Relaxed structures: P63/mmc BN(0001) on C2/c BiVO4(110)

12 cells of BN(0001) on 2 of BiVO4(110), with [11-20] along [001]; the film is strained by +2.1% and −2.7% in the plane and +0.4% along its normal. The learned potential PET-MAD placed the film on the substrate, for up to three pairs of terminations. DFT then relaxed up to 6 Å on each side of the interface, with the rest of the substrate held and the rest of the film rigid, and the same atoms of each slab alone.

The interface (72 B, 16 Bi, 72 N, 64 O and 16 V atoms), relaxed in r2SCAN+rVV10:
240
Lattice="5.1104 0 0 0.0016 12.6461 0 0 0 50.4" pbc="T T F"
O 2.999 3.998 6.685
O 0.445 10.321 6.685
Bi 1.324 2.122 6.918
Bi 3.88 8.445 6.918
O 4.467 6.286 7.097
O 1.913 12.609 7.097
O 4.568 1.022 7.561
O 2.014 7.345 7.561
V 3.949 4.812 7.761
V 1.394 11.135 7.761
O 0.271 3.776 8.055
O 2.827 10.099 8.055
O 2.407 2.218 8.769
O 4.963 8.541 8.769
V 3.817 1.169 9.06
V 1.262 7.492 9.06
O 3.133 5.037 9.299
O 0.578 11.36 9.299
O 0.594 6.094 9.827
O 3.15 12.417 9.827
O 5.006 1.76 10.095
O 2.451 8.083 10.095
Bi 1.328 3.891 10.155
Bi 3.884 10.214 10.155
Bi 1.304 0.146 11.405
Bi 3.86 6.469 11.405
O 2.586 2.226 11.52
O 0.032 8.549 11.52
O 4.549 4.168 11.748
O 1.995 10.491 11.748
O 1.994 5.145 12.181
O 4.55 11.468 12.181
V 3.836 2.811 12.537
V 1.282 9.134 12.537
O 0.003 1.681 12.828
O 2.559 8.004 12.828
O 2.558 0.281 13.425
O 0.004 6.604 13.425
V 1.281 5.473 13.716
V 3.837 11.796 13.716
O 3.123 3.14 14.072
O 0.569 9.463 14.072
O 0.568 4.116 14.505
O 3.124 10.439 14.505
O 2.558 6.018 14.748
O 0.004 12.341 14.748
Bi 1.28 1.78 14.879
Bi 3.836 8.103 14.879
Bi 3.835 4.433 16.054
Bi 1.281 10.756 16.054
O 2.557 0.195 16.185
O 0.003 6.518 16.185
O 4.548 2.097 16.428
O 1.993 8.42 16.428
O 1.992 3.074 16.861
O 4.548 9.397 16.861
V 3.834 0.74 17.217
V 1.28 7.063 17.217
O 2.557 5.932 17.508
O 0.003 12.255 17.508
O 0.002 4.533 18.105
O 2.558 10.856 18.105
V 1.279 3.402 18.396
V 3.835 9.725 18.396
O 3.121 1.069 18.752
O 0.567 7.392 18.752
O 0.601 2.021 19.148
O 3.159 8.343 19.151
O 2.537 3.98 19.417
O 5.091 10.303 19.418
Bi 3.82 6.047 19.518
Bi 1.268 12.37 19.521
Bi 3.795 2.316 20.765
O 0.116 4.459 20.849
Bi 1.242 8.64 20.769
O 2.667 10.782 20.849
O 4.542 0.125 21.106
O 1.988 6.448 21.108
O 2.005 1.18 21.631
O 4.571 7.501 21.656
V 1.314 5.052 21.875
V 3.87 11.373 21.873
O 2.725 4.004 22.15
O 0.168 10.321 22.15
O 4.86 2.432 22.871
O 2.312 8.754 22.87
V 1.183 1.403 23.163
V 3.747 7.732 23.183
O 0.584 5.203 23.392
O 3.144 11.532 23.387
O 3.231 6.268 23.872
O 0.676 12.586 23.854
Bi 3.82 4.093 23.996
Bi 1.266 10.407 23.995
O 2.141 2.225 24.237
O 4.694 8.563 24.263
N 3.58 1.123 26.933
N 2.3 11.654 26.94
N 4.857 11.653 26.943
B 3.581 12.349 26.909
B 1.022 12.352 26.929
N 1.023 1.123 26.962
B 2.301 1.81 26.977
B 4.857 1.805 26.995
N 2.303 3.229 27.14
N 4.856 3.229 27.112
B 2.304 10.243 27.135
B 4.852 10.243 27.122
B 1.027 3.918 27.17
B 3.576 3.915 27.2
N 1.024 5.337 27.241
N 1.023 9.558 27.196
N 3.577 9.559 27.21
N 3.579 5.336 27.254
B 2.3 6.03 27.258
B 4.858 6.03 27.269
N 2.3 7.45 27.283
N 4.855 7.448 27.309
B 1.021 8.133 27.265
B 3.579 8.136 27.265
B 1.025 1.113 30.328
B 3.58 1.113 30.328
N 2.302 1.801 30.344
N 4.858 1.801 30.342
B 2.303 11.651 30.348
B 4.858 11.651 30.347
N 1.026 12.338 30.32
N 3.581 12.339 30.32
B 2.301 3.22 30.407
B 4.857 3.22 30.407
N 1.024 3.907 30.441
N 3.579 3.907 30.441
B 1.026 9.544 30.445
B 3.581 9.544 30.443
N 2.303 10.232 30.411
N 4.858 10.232 30.411
B 1.025 5.328 30.493
B 3.58 5.328 30.493
N 2.302 6.015 30.513
N 4.857 6.015 30.514
B 2.304 7.437 30.511
B 4.859 7.437 30.51
N 1.026 8.125 30.503
N 3.581 8.125 30.503
N 1.025 1.204 33.7
N 3.58 1.204 33.7
B 2.303 1.892 33.7
B 4.858 1.892 33.7
N 2.303 3.312 33.7
N 4.858 3.312 33.7
B 1.025 3.999 33.7
B 3.58 3.999 33.7
N 1.026 5.42 33.7
N 3.581 5.42 33.7
B 2.303 6.107 33.7
B 4.858 6.107 33.7
N 2.303 7.528 33.7
N 4.859 7.528 33.7
B 1.026 8.215 33.7
B 3.581 8.215 33.7
N 1.026 9.635 33.7
N 3.581 9.635 33.7
B 2.304 10.322 33.7
B 4.859 10.322 33.7
N 2.304 11.743 33.7
N 4.859 11.743 33.7
B 1.026 12.43 33.7
B 3.582 12.43 33.7
B 1.025 1.2 36.947
B 3.58 1.2 36.947
N 2.303 1.887 36.947
N 4.858 1.887 36.947
B 2.303 3.308 36.947
B 4.858 3.308 36.947
N 1.026 3.995 36.947
N 3.581 3.995 36.947
B 1.026 5.415 36.947
B 3.581 5.415 36.947
N 2.303 6.103 36.947
N 4.859 6.103 36.947
B 2.303 7.523 36.947
B 4.859 7.523 36.947
N 1.026 8.21 36.947
N 3.581 8.21 36.947
B 1.026 9.631 36.947
B 3.581 9.631 36.947
N 2.304 10.318 36.947
N 4.859 10.318 36.947
B 2.304 11.739 36.947
B 4.859 11.739 36.947
N 1.027 12.426 36.947
N 3.582 12.426 36.947
N 1.017 1.227 40.298
N 3.573 1.227 40.298
B 2.295 1.915 40.297
B 4.851 1.915 40.297
N 2.295 3.335 40.298
N 4.851 3.335 40.298
B 1.018 4.022 40.297
B 3.573 4.022 40.297
N 1.018 5.443 40.298
N 3.573 5.443 40.298
B 2.296 6.13 40.297
B 4.851 6.13 40.297
N 2.296 7.55 40.298
N 4.851 7.55 40.298
B 1.019 8.238 40.297
B 3.574 8.238 40.297
N 1.018 9.658 40.298
N 3.574 9.658 40.298
B 2.296 10.345 40.297
B 4.852 10.345 40.297
N 2.296 11.766 40.298
N 4.852 11.766 40.298
B 1.019 12.453 40.297
B 3.574 12.453 40.297
B 1.045 1.185 43.626
B 3.6 1.185 43.626
N 2.323 1.872 43.625
N 4.878 1.872 43.625
B 2.323 3.293 43.626
B 4.878 3.293 43.626
N 1.045 3.98 43.625
N 3.601 3.98 43.625
B 1.046 5.4 43.626
B 3.601 5.4 43.626
N 2.323 6.088 43.625
N 4.878 6.088 43.625
B 2.323 7.508 43.626
B 4.879 7.508 43.626
N 1.046 8.195 43.625
N 3.601 8.195 43.625
B 1.046 9.616 43.626
B 3.601 9.616 43.626
N 2.324 10.303 43.625
N 4.879 10.303 43.625
B 2.324 11.723 43.626
B 4.879 11.723 43.626
N 1.046 12.411 43.625
N 3.602 12.411 43.625

The strained slab of P63/mmc BN(0001) alone (72 B and 72 N atoms), relaxed in r2SCAN+rVV10:
144
Lattice="5.1104 0 0 0.0016 12.6461 0 0 0 30.24" pbc="T T F"
N 1.053 1.16 6.666
N 3.608 1.16 6.666
B 2.33 1.85 6.741
B 4.886 1.85 6.74
N 2.331 11.686 6.705
N 4.886 11.686 6.705
B 1.054 12.379 6.676
B 3.609 12.379 6.676
N 2.331 3.265 6.917
N 4.886 3.265 6.917
B 2.331 10.273 6.894
B 4.886 10.273 6.894
B 1.053 3.95 7.021
B 3.608 3.95 7.021
N 1.053 9.587 6.994
N 3.609 9.587 6.994
N 1.053 5.364 7.203
N 3.608 5.364 7.203
B 2.331 6.057 7.237
B 4.886 6.057 7.237
N 2.331 7.483 7.242
N 4.886 7.483 7.242
B 1.054 8.172 7.174
B 3.609 8.172 7.174
N 1.04 12.369 10.145
N 3.595 12.369 10.145
B 1.038 1.145 10.172
B 3.593 1.145 10.172
N 2.316 1.834 10.202
N 4.871 1.834 10.202
B 2.317 11.681 10.185
B 4.872 11.681 10.185
B 2.316 3.251 10.324
B 4.872 3.251 10.325
N 2.317 10.263 10.29
N 4.872 10.263 10.29
N 1.039 3.937 10.387
N 3.594 3.937 10.387
B 1.039 9.576 10.351
B 3.595 9.576 10.351
B 1.039 5.358 10.47
B 3.595 5.358 10.47
N 2.317 6.047 10.5
N 4.872 6.047 10.5
B 2.317 7.469 10.484
B 4.872 7.469 10.484
N 1.04 8.158 10.462
N 3.595 8.158 10.462
N 1.04 1.178 13.687
N 3.596 1.178 13.687
B 2.318 1.865 13.687
B 4.873 1.865 13.687
N 2.318 3.286 13.687
N 4.873 3.286 13.687
B 1.041 3.973 13.687
B 3.596 3.973 13.687
N 1.041 5.394 13.687
N 3.596 5.394 13.687
B 2.319 6.081 13.687
B 4.874 6.081 13.687
N 2.319 7.501 13.687
N 4.874 7.501 13.687
B 1.041 8.188 13.687
B 3.596 8.188 13.687
N 1.041 9.609 13.687
N 3.597 9.609 13.687
B 2.319 10.296 13.687
B 4.874 10.296 13.687
N 2.319 11.717 13.687
N 4.875 11.717 13.687
B 1.042 12.404 13.687
B 3.597 12.404 13.687
B 1.04 1.174 16.934
B 3.596 1.174 16.934
N 2.318 1.861 16.934
N 4.873 1.861 16.934
B 2.318 3.281 16.934
B 4.873 3.281 16.934
N 1.041 3.969 16.934
N 3.596 3.969 16.934
B 1.041 5.389 16.934
B 3.596 5.389 16.934
N 2.319 6.076 16.934
N 4.874 6.076 16.934
B 2.319 7.497 16.934
B 4.874 7.497 16.934
N 1.041 8.184 16.934
N 3.597 8.184 16.934
B 1.042 9.604 16.934
B 3.597 9.604 16.934
N 2.319 10.292 16.934
N 4.875 10.292 16.934
B 2.319 11.712 16.934
B 4.875 11.712 16.934
N 1.042 12.399 16.934
N 3.597 12.399 16.934
N 1.033 1.201 20.285
N 3.588 1.201 20.285
B 2.311 1.889 20.285
B 4.866 1.889 20.285
N 2.311 3.309 20.285
N 4.866 3.309 20.285
B 1.033 3.996 20.285
B 3.589 3.996 20.285
N 1.033 5.416 20.285
N 3.588 5.416 20.285
B 2.311 6.104 20.285
B 4.867 6.104 20.285
N 2.311 7.524 20.285
N 4.866 7.524 20.285
B 1.034 8.211 20.285
B 3.589 8.211 20.285
N 1.034 9.632 20.285
N 3.589 9.632 20.285
B 2.312 10.319 20.285
B 4.867 10.319 20.285
N 2.312 11.739 20.285
N 4.867 11.739 20.285
B 1.035 12.427 20.285
B 3.59 12.427 20.285
B 1.06 1.159 23.613
B 3.616 1.159 23.613
N 2.338 1.846 23.613
N 4.893 1.846 23.613
B 2.338 3.266 23.613
B 4.893 3.266 23.613
N 1.061 3.954 23.613
N 3.616 3.954 23.613
B 1.061 5.374 23.613
B 3.616 5.374 23.613
N 2.339 6.061 23.613
N 4.894 6.061 23.613
B 2.339 7.482 23.613
B 4.894 7.482 23.613
N 1.061 8.169 23.613
N 3.616 8.169 23.613
B 1.061 9.589 23.613
B 3.617 9.589 23.613
N 2.339 10.277 23.613
N 4.894 10.277 23.613
B 2.339 11.697 23.613
B 4.895 11.697 23.613
N 1.062 12.384 23.613
N 3.617 12.384 23.613
